Relaxed surfaces of Au3Pt3BCu2 (P-62m)

Miller indices refer to the conventional cell with roughly a = 7.3 Å, c = 2.8 Å. A slab's termination, or an adsorbate's site, needn't be the most stable one. Unless it was free, the lattice is the bulk crystal's, which may come from another functional.

A (11-20) slab (9 Au, 3 B, 6 Cu and 9 Pt atoms), relaxed in RPBE with the first 9 atoms held:
27
Lattice="2.9038 0 0 0 12.6799 0 0 0 24.3282" pbc="T T F"
Au 0 3.723 10.77
Au 0 8.957 10.77
Pt 1.452 6.34 10.944
Pt 1.452 1.459 12.077
Pt 1.452 11.221 12.077
B 0 0 12.92
Cu 1.452 4.227 12.92
Cu 1.452 8.453 12.92
Au 0 6.34 13.558
Au 0 2.579 7.127
Au 0 10.101 7.127
Pt 1.452 0 7.472
Pt 1.452 4.859 8.444
Pt 1.452 7.821 8.444
B 0 6.34 9.117
Cu 1.452 2.114 9.262
Cu 1.452 10.565 9.262
Au 0 0 9.963
Au 0 2.634 14.486
Au 0 10.046 14.486
Pt 1.452 0 14.575
Pt 1.452 4.845 15.834
Pt 1.452 7.835 15.834
B 0 6.34 16.021
Cu 1.452 2.245 16.659
Cu 1.452 10.435 16.659
Au 0 0 17.09

A (11-20) slab (9 Au, 3 B, 6 Cu and 9 Pt atoms), relaxed in RPBE with the first 14 atoms held:
27
Lattice="2.9038 0 0 0 12.6799 0 0 0 24.3282" pbc="T T F"
Au 0 2.579 5.877
Au 0 10.101 5.877
Pt 1.452 0 6.222
Pt 1.452 4.859 7.194
Pt 1.452 7.821 7.194
B 0 6.34 7.867
Cu 1.452 2.114 8.012
Cu 1.452 10.565 8.012
Au 0 0 8.713
Au 0 3.723 9.52
Au 0 8.957 9.52
Pt 1.452 6.34 9.694
Pt 1.452 1.459 10.827
Pt 1.452 11.221 10.827
B 0 0 11.662
Cu 1.452 4.165 11.68
Cu 1.452 8.515 11.68
Au 0 6.34 12.198
Pt 1.452 0 13.323
Au 0 2.604 13.271
Au 0 10.076 13.271
Pt 1.452 4.85 14.527
Pt 1.452 7.83 14.527
B 0 6.34 14.701
Cu 1.452 2.254 15.443
Cu 1.452 10.426 15.443
Au 0 0 15.843

A (11-20) slab (9 Au, 3 B, 6 Cu and 9 Pt atoms), relaxed in RPBE with the first 13 atoms held:
27
Lattice="2.9038 0 0 0 12.6799 0 0 0 24.3282" pbc="T T F"
Au 0 0 5.988
Cu 1.452 2.245 6.42
Cu 1.452 10.435 6.42
B 0 6.34 7.057
Pt 1.452 4.845 7.244
Pt 1.452 7.835 7.244
Pt 1.452 0 8.503
Au 0 2.634 8.592
Au 0 10.046 8.592
Au 0 6.34 9.52
B 0 0 10.159
Cu 1.452 4.227 10.159
Cu 1.452 8.453 10.159
Pt 1.452 1.502 10.948
Pt 1.452 11.178 10.948
Pt 1.452 6.34 12.195
Au 0 3.749 12.293
Au 0 8.931 12.293
Au 0 0 13.041
Cu 1.452 2.11 13.772
Cu 1.452 10.57 13.772
B 0 6.34 14.015
Pt 1.452 4.848 14.662
Pt 1.452 7.832 14.662
Pt 1.452 0 15.549
Au 0 2.561 15.918
Au 0 10.119 15.918

A (11-20) slab with O added as an adsorbate (27 Au, 9 B, 18 Cu, 1 O and 27 Pt atoms), relaxed in RPBE with the first 39 atoms held:
82
Lattice="8.7113 0 0 0 12.6799 0 0 0 24.3282" pbc="T T F"
Au 0 0 5.988
Au 2.904 0 5.988
Au 5.808 0 5.988
Cu 1.452 2.245 6.42
Cu 4.356 2.245 6.42
Cu 7.259 2.245 6.42
Cu 1.452 10.435 6.42
Cu 4.356 10.435 6.42
Cu 7.259 10.435 6.42
B 0 6.34 7.057
B 2.904 6.34 7.057
B 5.808 6.34 7.057
Pt 1.452 4.845 7.244
Pt 4.356 4.845 7.244
Pt 7.259 4.845 7.244
Pt 1.452 7.835 7.244
Pt 4.356 7.835 7.244
Pt 7.259 7.835 7.244
Pt 1.452 0 8.503
Pt 4.356 0 8.503
Pt 7.259 0 8.503
Au 0 2.634 8.592
Au 2.904 2.634 8.592
Au 5.808 2.634 8.592
Au 0 10.046 8.592
Au 2.904 10.046 8.592
Au 5.808 10.046 8.592
Au 0 6.34 9.52
Au 2.904 6.34 9.52
Au 5.808 6.34 9.52
B 0 0 10.159
B 2.904 0 10.159
B 5.808 0 10.159
Cu 1.452 4.227 10.159
Cu 4.356 4.227 10.159
Cu 7.259 4.227 10.159
Cu 1.452 8.453 10.159
Cu 4.356 8.453 10.159
Cu 7.259 8.453 10.159
Pt 1.453 1.518 10.942
Pt 4.356 1.51 10.942
Pt 7.258 1.518 10.942
Pt 1.453 11.161 10.942
Pt 4.356 11.169 10.942
Pt 7.258 11.161 10.942
Pt 1.506 6.338 12.15
Pt 4.356 6.338 12.13
Pt 7.205 6.338 12.15
Au 2.893 3.754 12.305
Au 5.819 3.754 12.305
Au 0 3.888 12.348
Au 0 8.789 12.349
Au 2.893 8.922 12.305
Au 5.819 8.922 12.305
Au 0 0 12.993
Au 2.895 0 13.016
Au 5.817 0 13.016
Cu 1.411 2.121 13.733
Cu 4.356 2.097 13.732
Cu 7.301 2.121 13.733
Cu 1.411 10.558 13.73
Cu 4.356 10.582 13.73
Cu 7.301 10.558 13.73
B 2.843 6.337 13.949
B 5.868 6.337 13.949
Pt 4.356 4.869 14.603
Pt 4.356 7.806 14.602
Pt 1.445 4.892 14.705
Pt 7.266 4.892 14.705
Pt 1.446 7.782 14.705
Pt 7.266 7.782 14.705
Pt 1.455 12.677 15.512
Pt 4.356 12.677 15.53
Pt 7.256 12.677 15.512
B 0 6.337 15.804
Au 0 2.522 15.922
Au 2.898 2.571 15.856
Au 5.813 2.571 15.856
Au 2.898 10.103 15.853
Au 5.813 10.103 15.853
Au 0 10.153 15.919
O 0 6.341 17.074

A (11-20) slab with O added as an adsorbate (27 Au, 9 B, 18 Cu, 1 O and 27 Pt atoms), relaxed in RPBE with the first 42 atoms held:
82
Lattice="8.7113 0 0 0 12.6799 0 0 0 24.3282" pbc="T T F"
Au 0 2.579 5.877
Au 2.904 2.579 5.877
Au 5.808 2.579 5.877
Au 0 10.101 5.877
Au 2.904 10.101 5.877
Au 5.808 10.101 5.877
Pt 1.452 0 6.222
Pt 4.356 0 6.222
Pt 7.259 0 6.222
Pt 1.452 4.859 7.194
Pt 4.356 4.859 7.194
Pt 7.259 4.859 7.194
Pt 1.452 7.821 7.194
Pt 4.356 7.821 7.194
Pt 7.259 7.821 7.194
B 0 6.34 7.867
B 2.904 6.34 7.867
B 5.808 6.34 7.867
Cu 1.452 2.114 8.012
Cu 4.356 2.114 8.012
Cu 7.259 2.114 8.012
Cu 1.452 10.565 8.012
Cu 4.356 10.565 8.012
Cu 7.259 10.565 8.012
Au 0 0 8.713
Au 2.904 0 8.713
Au 5.808 0 8.713
Au 0 3.723 9.52
Au 2.904 3.723 9.52
Au 5.808 3.723 9.52
Au 0 8.957 9.52
Au 2.904 8.957 9.52
Au 5.808 8.957 9.52
Pt 1.452 6.34 9.694
Pt 4.356 6.34 9.694
Pt 7.259 6.34 9.694
Pt 1.452 1.459 10.827
Pt 4.356 1.459 10.827
Pt 7.259 1.459 10.827
Pt 1.452 11.221 10.827
Pt 4.356 11.221 10.827
Pt 7.259 11.221 10.827
B 0 12.664 11.645
Cu 1.462 4.341 11.672
Cu 4.353 4.307 11.676
Cu 7.252 4.343 11.67
B 2.899 12.66 11.655
B 5.812 12.66 11.654
Cu 1.489 8.749 11.771
Cu 4.358 8.773 11.79
Cu 7.221 8.751 11.773
Au 0 6.556 12.146
Au 2.925 6.532 12.162
Au 5.786 6.53 12.163
Au 0 2.642 13.086
Au 5.814 2.616 13.143
Au 2.899 2.613 13.153
Pt 1.442 12.657 13.307
Pt 4.356 12.65 13.293
Pt 7.268 12.652 13.307
Au 0.002 10.082 13.544
Au 2.885 10.104 13.654
Au 5.827 10.102 13.665
Pt 1.455 4.735 14.502
Pt 4.356 4.733 14.513
Pt 7.257 4.734 14.502
Pt 1.462 7.689 14.51
Pt 7.25 7.689 14.509
B 0 6.207 14.64
Pt 4.355 7.708 14.612
B 2.909 6.208 14.71
B 5.803 6.208 14.71
Cu 1.375 2.01 15.248
Cu 7.326 2.006 15.244
Cu 4.367 2.02 15.267
Cu 4.345 10.128 15.838
Au 2.913 12.47 15.792
Au 5.794 12.459 15.791
Cu 1.467 10.022 15.874
Cu 7.258 10.019 15.875
Au 8.709 12.548 15.944
O 0.006 10.477 16.958

A (11-20) slab with OH added as an adsorbate (27 Au, 9 B, 18 Cu, 1 H, 1 O and 27 Pt atoms), relaxed in RPBE with the first 39 atoms held:
83
Lattice="8.7113 0 0 0 12.6799 0 0 0 24.3282" pbc="T T F"
Au 0 0 5.988
Au 2.904 0 5.988
Au 5.808 0 5.988
Cu 1.452 2.245 6.42
Cu 4.356 2.245 6.42
Cu 7.259 2.245 6.42
Cu 1.452 10.435 6.42
Cu 4.356 10.435 6.42
Cu 7.259 10.435 6.42
B 0 6.34 7.057
B 2.904 6.34 7.057
B 5.808 6.34 7.057
Pt 1.452 4.845 7.244
Pt 4.356 4.845 7.244
Pt 7.259 4.845 7.244
Pt 1.452 7.835 7.244
Pt 4.356 7.835 7.244
Pt 7.259 7.835 7.244
Pt 1.452 0 8.503
Pt 4.356 0 8.503
Pt 7.259 0 8.503
Au 0 2.634 8.592
Au 2.904 2.634 8.592
Au 5.808 2.634 8.592
Au 0 10.046 8.592
Au 2.904 10.046 8.592
Au 5.808 10.046 8.592
Au 0 6.34 9.52
Au 2.904 6.34 9.52
Au 5.808 6.34 9.52
B 0 0 10.159
B 2.904 0 10.159
B 5.808 0 10.159
Cu 1.452 4.227 10.159
Cu 4.356 4.227 10.159
Cu 7.259 4.227 10.159
Cu 1.452 8.453 10.159
Cu 4.356 8.453 10.159
Cu 7.259 8.453 10.159
Pt 1.453 1.519 10.94
Pt 4.356 1.508 10.944
Pt 7.258 1.519 10.94
Pt 1.454 11.16 10.94
Pt 4.356 11.171 10.945
Pt 7.257 11.16 10.94
Pt 4.356 6.334 12.123
Pt 1.513 6.337 12.151
Pt 7.199 6.337 12.151
Au 2.892 3.754 12.304
Au 5.819 3.754 12.304
Au 2.893 8.916 12.305
Au 5.818 8.916 12.305
Au 0 3.898 12.354
Au 0 8.773 12.36
Au 0 0.004 12.989
Au 2.894 0.006 13.016
Au 5.817 0.006 13.016
Cu 1.409 2.124 13.732
Cu 4.356 2.102 13.738
Cu 7.303 2.124 13.732
Cu 1.414 10.561 13.714
Cu 4.356 10.582 13.723
Cu 7.297 10.561 13.714
B 2.849 6.335 13.943
B 5.862 6.335 13.943
Pt 4.356 4.867 14.597
Pt 4.356 7.8 14.597
Pt 1.433 4.905 14.737
Pt 7.278 4.905 14.737
Pt 1.43 7.756 14.745
Pt 7.281 7.756 14.745
Pt 1.451 12.674 15.508
Pt 4.356 12.673 15.527
Pt 7.26 12.674 15.508
B 0 6.312 15.751
Au 2.894 10.096 15.844
Au 5.817 10.096 15.844
Au 0 2.532 15.919
Au 2.895 2.571 15.86
Au 5.816 2.571 15.86
Au 0 10.135 15.896
O 0 6.258 17.133
H 0 7.137 17.548

A (11-20) slab (27 Au, 9 B, 18 Cu and 27 Pt atoms), relaxed in RPBE with the first 39 atoms held:
81
Lattice="8.7113 0 0 0 12.6799 0 0 0 24.3282" pbc="T T F"
Au 0 0 5.988
Au 2.904 0 5.988
Au 5.808 0 5.988
Cu 1.452 2.245 6.42
Cu 4.356 2.245 6.42
Cu 7.259 2.245 6.42
Cu 1.452 10.435 6.42
Cu 4.356 10.435 6.42
Cu 7.259 10.435 6.42
B 0 6.34 7.057
B 2.904 6.34 7.057
B 5.808 6.34 7.057
Pt 1.452 4.845 7.244
Pt 4.356 4.845 7.244
Pt 7.259 4.845 7.244
Pt 1.452 7.835 7.244
Pt 4.356 7.835 7.244
Pt 7.259 7.835 7.244
Pt 1.452 0 8.503
Pt 4.356 0 8.503
Pt 7.259 0 8.503
Au 0 2.634 8.592
Au 2.904 2.634 8.592
Au 5.808 2.634 8.592
Au 0 10.046 8.592
Au 2.904 10.046 8.592
Au 5.808 10.046 8.592
Au 0 6.34 9.52
Au 2.904 6.34 9.52
Au 5.808 6.34 9.52
B 0 0 10.159
B 2.904 0 10.159
B 5.808 0 10.159
Cu 1.452 4.227 10.159
Cu 4.356 4.227 10.159
Cu 7.259 4.227 10.159
Cu 1.452 8.453 10.159
Cu 4.356 8.453 10.159
Cu 7.259 8.453 10.159
Pt 1.453 1.514 10.945
Pt 4.356 1.504 10.947
Pt 7.258 1.514 10.945
Pt 1.453 11.166 10.944
Pt 4.356 11.176 10.947
Pt 7.258 11.166 10.944
Pt 1.52 6.339 12.132
Pt 4.356 6.339 12.127
Pt 7.192 6.339 12.132
Au 2.894 3.751 12.305
Au 5.817 3.751 12.305
Au 2.894 8.928 12.304
Au 5.818 8.928 12.304
Au 0 3.894 12.353
Au 0 8.782 12.354
Au 0 12.677 13.006
Au 2.894 12.676 13.026
Au 5.818 12.676 13.026
Cu 1.414 2.123 13.734
Cu 4.356 2.099 13.739
Cu 7.298 2.123 13.734
Cu 1.413 10.551 13.738
Cu 4.356 10.575 13.743
Cu 7.298 10.551 13.738
B 2.888 6.342 13.897
B 5.823 6.342 13.897
Pt 4.356 4.862 14.612
Pt 4.356 7.821 14.611
Pt 1.474 4.889 14.738
Pt 7.237 4.889 14.738
Pt 1.474 7.792 14.742
Pt 7.237 7.792 14.742
B 0 6.341 15.015
Pt 1.457 0 15.525
Pt 7.254 0 15.525
Pt 4.356 12.678 15.539
Au 0 2.534 15.915
Au 2.901 2.555 15.875
Au 5.81 2.555 15.875
Au 0 10.146 15.921
Au 2.901 10.125 15.88
Au 5.81 10.125 15.88
